Relaxed surfaces of Al9Fe6Ge (P4mm)

Miller indices refer to the conventional cell with roughly a = 4.2 Å, c = 11.3 Å. A slab's termination, or an adsorbate's site, needn't be the most stable one. Unless it was free, the lattice is the bulk crystal's, which may come from another functional.

A (001) slab (Al9Fe6Ge, net moment 0.1 μB), relaxed in r2SCAN with the first 6 atoms held:
16
Lattice="4.2173 0 0 0 4.2152 0 0 0 23.7475" pbc="T T F"
Al 0 0 11.321
Al 2.109 2.108 11.336
Fe 2.109 0 12.543
Fe 0 2.108 12.542
Al 0 0 13.948
Al 2.109 2.108 13.98
Al 2.109 0 7.058
Al 0 2.108 7.058
Fe 0 0 8.311
Fe 2.109 2.108 8.305
Al 2.109 0 9.666
Al 0 2.108 9.667
Fe 2.109 0 15.481
Fe 0 2.108 15.48
Ge 0 0 16.748
Al 2.109 2.108 16.661
